Relaxed structures from a DFT study of 4H-SiC (P63mc) with N on 0.781% of the C sites (3.8×10²⁰ cm⁻³); periodic array of neutral dopants, site beside 4 Si (hexagonal), at the undoped r2SCAN lattice

They can include metastable forms, forms that only their symmetry keeps from distorting, and reference structures, such as a clean host or a free molecule. Many lattices were held, and may come from another functional.

A doped cell (127 C, 1 N and 128 Si atoms), relaxed in r2SCAN on the undoped crystal's lattice:
256
Lattice="12.3113 0 0 -6.1556 10.6619 0 0 0 20.1545" pbc="T T T"
Si 0 0 0
Si 3.078 -0.001 -0.001
Si 6.156 -0.001 -0.001
Si 9.234 0 0
Si -1.539 2.667 0.001
Si 1.538 2.666 -0.001
Si 4.617 2.665 0
Si 7.695 2.666 -0.001
Si -3.077 5.331 0.002
Si -0.001 5.331 0.002
Si 3.077 5.331 -0.001
Si 6.156 5.331 -0.001
Si -4.616 7.996 0.001
Si -1.539 7.996 0.002
Si 1.538 7.996 0.001
Si 4.617 7.997 0
C 0 0 1.887
C 3.077 0.001 1.887
C 6.156 0.001 1.887
C 9.234 0 1.887
C -1.539 2.665 1.888
C 1.539 2.665 1.887
C 4.617 2.665 1.888
C 7.694 2.665 1.887
C -3.078 5.331 1.889
C 0 5.331 1.889
C 3.079 5.331 1.887
C 6.155 5.331 1.887
C -4.617 7.997 1.888
C -1.539 7.996 1.889
C 1.539 7.997 1.888
C 4.617 7.997 1.887
Si 0 1.777 2.52
Si 3.078 1.777 2.52
Si 6.156 1.777 2.52
Si 9.233 1.777 2.52
Si -1.539 4.442 2.52
Si 1.539 4.442 2.519
Si 4.617 4.442 2.52
Si 7.694 4.442 2.519
Si -3.078 7.108 2.52
Si 0 7.108 2.52
Si 3.078 7.108 2.52
Si 6.156 7.108 2.52
Si -4.617 9.774 2.52
Si -1.539 9.774 2.519
Si 1.539 9.774 2.52
Si 4.617 9.773 2.519
C 0 1.777 4.414
C 3.078 1.777 4.415
C 6.156 1.777 4.415
C 9.233 1.777 4.414
C -1.539 4.442 4.415
C 1.54 4.442 4.415
C 4.617 4.442 4.415
C 7.694 4.442 4.415
C -3.078 7.108 4.415
C 0 7.108 4.415
C 3.078 7.108 4.414
C 6.155 7.108 4.414
C -4.617 9.774 4.414
C -1.539 9.774 4.415
C 1.539 9.774 4.414
C 4.617 9.773 4.414
Si 0 0 5.039
Si 3.078 0 5.039
Si 6.156 0 5.039
Si 9.233 0 5.039
Si -1.539 2.665 5.039
Si 1.539 2.665 5.039
Si 4.617 2.665 5.039
Si 7.694 2.665 5.039
Si -3.078 5.331 5.038
Si 0 5.331 5.038
Si 3.078 5.331 5.039
Si 6.155 5.331 5.039
Si -4.617 7.997 5.039
Si -1.539 7.997 5.038
Si 1.539 7.997 5.039
Si 4.617 7.996 5.039
C 0 0 6.929
C 3.077 0 6.93
C 6.156 0 6.93
C 9.234 0 6.929
C -1.539 2.665 6.928
C 1.539 2.665 6.93
C 4.617 2.665 6.929
C 7.694 2.665 6.93
C -3.078 5.331 6.927
C 0 5.331 6.927
C 3.078 5.331 6.93
C 6.155 5.331 6.93
C -4.617 7.997 6.928
C -1.539 7.997 6.927
C 1.539 7.997 6.928
C 4.617 7.997 6.929
Si 1.538 0.888 7.56
Si 4.617 0.889 7.559
Si 7.695 0.888 7.56
Si 10.772 0.889 7.558
Si 0 3.554 7.557
Si 3.078 3.554 7.559
Si 6.155 3.554 7.559
Si 9.234 3.554 7.557
Si -1.539 6.219 7.557
Si 1.539 6.219 7.557
Si 4.617 6.22 7.56
Si 7.695 6.219 7.557
Si -3.078 8.885 7.557
Si 0 8.885 7.557
Si 3.078 8.885 7.558
Si 6.156 8.885 7.558
C 1.537 0.887 9.46
C 4.617 0.889 9.455
C 7.697 0.887 9.46
C 10.772 0.889 9.457
C 0 3.554 9.453
C 3.078 3.554 9.455
C 6.156 3.554 9.455
C 9.234 3.554 9.453
C -1.539 6.219 9.453
C 1.539 6.219 9.453
C 4.617 6.222 9.46
C 7.695 6.219 9.453
C -3.078 8.885 9.453
C 0 8.885 9.453
C 3.078 8.885 9.457
C 6.156 8.885 9.457
Si -1.539 2.668 10.074
Si 1.538 2.667 10.077
Si 4.617 2.665 10.077
Si 7.695 2.667 10.077
Si -3.077 5.331 10.076
Si 0 5.331 10.076
Si 3.076 5.331 10.077
Si 6.157 5.331 10.077
Si -4.615 7.995 10.074
Si -1.539 7.996 10.076
Si 1.537 7.995 10.074
Si 4.617 8 10.077
Si -3.077 10.66 10.077
Si -0.001 10.66 10.077
Si 3.081 10.66 10.077
Si 6.153 10.66 10.077
C 3.077 -0.001 11.968
C 6.156 -0.001 11.968
C -1.539 2.667 11.965
C 1.538 2.665 11.968
C 4.617 2.665 11.967
C 7.695 2.665 11.968
C -3.077 5.331 11.965
C -0.001 5.331 11.965
C 3.078 5.332 11.968
C 6.156 5.332 11.968
C -4.616 7.996 11.965
C -1.539 7.996 11.965
C 1.538 7.996 11.965
C 4.617 8.003 11.986
C 3.083 10.659 11.986
C 6.15 10.659 11.986
Si -0.001 1.784 12.593
Si 3.078 1.777 12.596
Si 6.156 1.777 12.596
Si 9.235 1.784 12.593
Si -1.539 4.446 12.596
Si 1.537 4.444 12.595
Si 4.617 4.442 12.596
Si 7.697 4.444 12.595
Si -3.075 7.106 12.596
Si -0.003 7.106 12.596
Si 3.071 7.105 12.593
Si 6.162 7.105 12.593
Si -4.611 9.769 12.593
Si -1.539 9.771 12.595
Si 1.533 9.769 12.593
Si 4.617 9.773 12.571
C -0.013 1.766 14.489
C 3.076 1.776 14.49
C 6.157 1.776 14.49
C 9.246 1.766 14.489
C -1.539 4.442 14.491
C 1.537 4.443 14.491
C 4.617 4.444 14.49
C 7.696 4.443 14.491
C -3.078 7.108 14.491
C 0 7.108 14.491
C 3.081 7.125 14.489
C 6.152 7.125 14.489
C -4.633 9.768 14.489
C -1.539 9.772 14.491
C 1.555 9.768 14.489
N 4.617 9.773 14.488
Si 0.022 0.013 15.123
Si 3.078 0.002 15.118
Si 6.156 0.002 15.118
Si 9.211 0.013 15.123
Si -1.539 2.673 15.123
Si 1.541 2.664 15.118
Si 4.617 2.665 15.117
Si 7.693 2.664 15.118
Si -3.076 5.332 15.119
Si -0.001 5.332 15.119
Si 3.08 5.33 15.118
Si 6.154 5.33 15.118
Si -4.61 7.993 15.123
Si -1.539 7.995 15.119
Si 1.532 7.993 15.123
Si 4.617 7.971 15.123
C -1.539 2.666 17.005
C 1.537 2.665 17.003
C 4.617 2.665 17.003
C 7.696 2.665 17.003
C -3.078 5.331 17.005
C 0 5.331 17.005
C 3.077 5.333 17.003
C 6.156 5.333 17.003
C -4.616 7.996 17.005
C -1.539 7.996 17.005
C 1.538 7.996 17.005
C 4.617 8.011 16.989
C -3.079 10.66 17.003
C 0.001 10.66 17.003
C 3.09 10.655 16.989
C 6.143 10.655 16.989
Si 1.54 0.889 17.63
Si 4.617 0.889 17.635
Si 7.693 0.889 17.63
Si 10.772 0.893 17.637
Si 0.001 3.556 17.638
Si 3.078 3.554 17.635
Si 6.156 3.554 17.635
Si 9.232 3.556 17.638
Si -1.539 6.219 17.636
Si 1.537 6.217 17.638
Si 4.617 6.218 17.63
Si 7.696 6.217 17.638
Si -3.075 8.885 17.638
Si -0.002 8.885 17.638
Si 3.074 8.882 17.637
Si 6.16 8.882 17.637
C 1.536 0.887 19.523
C 4.617 0.888 19.528
C 7.698 0.887 19.523
C 10.772 0.888 19.526
C 0 3.554 19.529
C 3.078 3.554 19.528
C 6.156 3.554 19.528
C 9.234 3.554 19.529
C -1.539 6.219 19.53
C 1.538 6.22 19.529
C 4.617 6.223 19.523
C 7.695 6.22 19.529
C -3.078 8.884 19.529
C 0 8.884 19.529
C 3.078 8.885 19.526
C 6.155 8.885 19.526

A doped cell (127 C, 1 N and 128 Si atoms), relaxed in r2SCAN on the undoped crystal's lattice:
256
Lattice="12.3113 0 0 -6.1556 10.6619 0 0 0 20.1545" pbc="T T T"
Si 0 0 0.001
Si 3.078 0 0.001
Si 6.156 0 0
Si 9.233 0 0.001
Si -1.539 2.666 0.001
Si 1.539 2.666 0.001
Si 4.617 2.665 -0.001
Si 7.695 2.665 -0.001
Si -3.077 5.331 0
Si 0 5.331 0
Si 3.077 5.331 0
Si 6.156 5.331 -0.001
Si -4.616 7.996 0.001
Si -1.539 7.996 0
Si 1.539 7.996 0
Si 4.616 7.996 0.001
C 0 0 1.89
C 3.078 0 1.889
C 6.156 0 1.888
C 9.234 0 1.889
C -1.539 2.665 1.889
C 1.539 2.665 1.889
C 4.616 2.665 1.888
C 7.695 2.665 1.888
C -3.078 5.331 1.888
C 0 5.331 1.889
C 3.078 5.331 1.888
C 6.156 5.331 1.888
C -4.617 7.997 1.889
C -1.539 7.997 1.889
C 1.539 7.997 1.889
C 4.617 7.997 1.889
Si 0 1.777 2.52
Si 3.078 1.777 2.52
Si 6.156 1.777 2.519
Si 9.233 1.777 2.52
Si -1.539 4.442 2.52
Si 1.539 4.442 2.52
Si 4.617 4.442 2.519
Si 7.695 4.442 2.519
Si -3.078 7.108 2.52
Si 0 7.108 2.519
Si 3.078 7.108 2.52
Si 6.156 7.108 2.52
Si -4.617 9.773 2.52
Si -1.539 9.774 2.52
Si 1.539 9.774 2.52
Si 4.617 9.773 2.52
C 0 1.777 4.416
C 3.078 1.777 4.416
C 6.156 1.777 4.414
C 9.233 1.777 4.416
C -1.539 4.442 4.415
C 1.539 4.442 4.415
C 4.617 4.442 4.414
C 7.694 4.442 4.414
C -3.078 7.108 4.415
C 0 7.108 4.414
C 3.078 7.108 4.415
C 6.156 7.108 4.416
C -4.617 9.773 4.416
C -1.539 9.774 4.415
C 1.539 9.774 4.415
C 4.617 9.773 4.416
Si 0 0 5.037
Si 3.078 0 5.039
Si 6.156 0.001 5.038
Si 9.234 0 5.039
Si -1.539 2.665 5.039
Si 1.539 2.665 5.039
Si 4.617 2.666 5.038
Si 7.694 2.666 5.038
Si -3.078 5.331 5.038
Si 0 5.331 5.038
Si 3.078 5.331 5.038
Si 6.156 5.33 5.038
Si -4.617 7.996 5.039
Si -1.539 7.996 5.038
Si 1.539 7.996 5.038
Si 4.617 7.996 5.039
C 0 0 6.931
C 3.076 0.001 6.932
C 6.156 0 6.927
C 9.235 0.001 6.932
C -1.539 2.664 6.932
C 1.539 2.664 6.932
C 4.617 2.666 6.928
C 7.694 2.666 6.928
C -3.078 5.331 6.927
C 0 5.331 6.927
C 3.078 5.331 6.927
C 6.156 5.331 6.928
C -4.618 7.997 6.932
C -1.539 7.997 6.927
C 1.539 7.997 6.927
C 4.618 7.997 6.932
Si 1.537 0.888 7.559
Si 4.618 0.889 7.558
Si 7.694 0.889 7.558
Si 10.774 0.888 7.559
Si 0 3.555 7.558
Si 3.079 3.554 7.558
Si 6.156 3.554 7.558
Si 9.232 3.554 7.558
Si -1.539 6.219 7.557
Si 1.539 6.219 7.557
Si 4.617 6.218 7.558
Si 7.694 6.218 7.558
Si -3.077 8.884 7.558
Si 0 8.885 7.557
Si 3.077 8.884 7.558
Si 6.156 8.887 7.559
C 1.533 0.885 9.471
C 4.616 0.889 9.454
C 7.695 0.889 9.454
C 10.778 0.885 9.471
C 0 3.554 9.454
C 3.078 3.553 9.454
C 6.156 3.554 9.454
C 9.234 3.553 9.454
C -1.539 6.219 9.452
C 1.539 6.219 9.452
C 4.617 6.22 9.454
C 7.694 6.22 9.454
C -3.078 8.885 9.454
C 0 8.885 9.452
C 3.078 8.885 9.454
C 6.156 8.892 9.471
Si 0 0 10.052
Si -1.54 2.67 10.075
Si 1.54 2.67 10.075
Si 4.617 2.665 10.078
Si 7.695 2.665 10.078
Si -3.077 5.332 10.076
Si 0 5.334 10.076
Si 3.077 5.332 10.076
Si 6.156 5.331 10.078
Si -4.613 7.993 10.075
Si -1.537 7.995 10.076
Si 1.537 7.995 10.076
Si 4.613 7.993 10.075
Si -3.073 10.66 10.075
Si 0 10.661 10.076
Si 3.073 10.66 10.075
N 0 0 11.964
C 3.062 0.003 11.964
C 6.156 0.001 11.965
C 9.25 0.003 11.964
C 1.533 2.65 11.964
C 10.778 2.65 11.964
C 4.616 2.665 11.966
C 7.695 2.665 11.966
C -3.078 5.331 11.965
C 0 5.33 11.964
C 3.078 5.331 11.965
C 6.156 5.331 11.966
C -1.54 7.997 11.964
C 1.54 7.997 11.964
C 4.628 8.009 11.964
C 7.684 8.009 11.964
Si 0 1.802 12.604
Si 3.083 1.78 12.598
Si 6.156 1.778 12.598
Si 9.229 1.78 12.598
Si -1.535 4.443 12.599
Si 1.535 4.443 12.599
Si 4.618 4.442 12.598
Si 7.694 4.442 12.598
Si -3.075 7.111 12.599
Si 0 7.108 12.595
Si 3.075 7.111 12.599
Si 6.156 7.102 12.598
Si -4.595 9.761 12.604
Si -1.54 9.769 12.599
Si 1.54 9.769 12.599
Si 4.595 9.761 12.604
C 0 1.765 14.478
C 3.079 1.778 14.489
C 6.156 1.777 14.491
C 9.232 1.778 14.489
C -1.538 4.441 14.49
C 1.538 4.441 14.49
C 4.617 4.442 14.491
C 7.694 4.442 14.491
C -3.079 7.109 14.49
C 0 7.108 14.49
C 3.079 7.109 14.49
C 6.156 7.107 14.489
C -4.627 9.779 14.478
C -1.541 9.774 14.49
C 1.541 9.774 14.49
C 4.627 9.779 14.478
Si 0 0 15.127
Si 3.081 0.004 15.116
Si 6.156 0.001 15.117
Si 9.231 0.004 15.116
Si 1.543 2.666 15.116
Si 4.619 2.667 15.117
Si 7.692 2.667 15.117
Si 10.768 2.666 15.116
Si 0 5.331 15.117
Si 3.079 5.33 15.117
Si 6.156 5.329 15.117
Si 9.232 5.33 15.117
Si -1.539 7.996 15.117
Si 1.539 7.996 15.117
Si 4.618 7.992 15.116
Si 7.693 7.992 15.116
C 0 0 17.005
C 3.076 -0.001 17.001
C 6.156 -0.001 17.003
C 9.235 -0.001 17.001
C -1.537 2.664 17.001
C 1.537 2.664 17.001
C 4.616 2.665 17.003
C 7.695 2.665 17.003
C -3.077 5.331 17.003
C 0 5.331 17.004
C 3.077 5.331 17.003
C 6.156 5.331 17.003
C -4.617 7.999 17.001
C -1.539 7.996 17.004
C 1.539 7.996 17.004
C 4.617 7.999 17.001
Si 1.54 0.889 17.638
Si 4.617 0.889 17.635
Si 7.694 0.889 17.635
Si 10.771 0.889 17.638
Si 0 3.555 17.635
Si 3.078 3.554 17.635
Si 6.156 3.554 17.636
Si 9.233 3.554 17.635
Si -1.539 6.22 17.636
Si 1.539 6.22 17.636
Si 4.617 6.219 17.635
Si 7.695 6.219 17.635
Si -3.077 8.884 17.635
Si 0 8.885 17.636
Si 3.077 8.884 17.635
Si 6.156 8.884 17.638
C 1.539 0.888 19.53
C 4.616 0.888 19.529
C 7.695 0.888 19.529
C 10.772 0.888 19.53
C 0 3.554 19.529
C 3.077 3.554 19.529
C 6.156 3.554 19.529
C 9.234 3.554 19.529
C -1.539 6.22 19.529
C 1.539 6.22 19.529
C 4.617 6.22 19.529
C 7.695 6.22 19.529
C -3.078 8.885 19.529
C 0 8.885 19.529
C 3.078 8.885 19.529
C 6.156 8.885 19.53
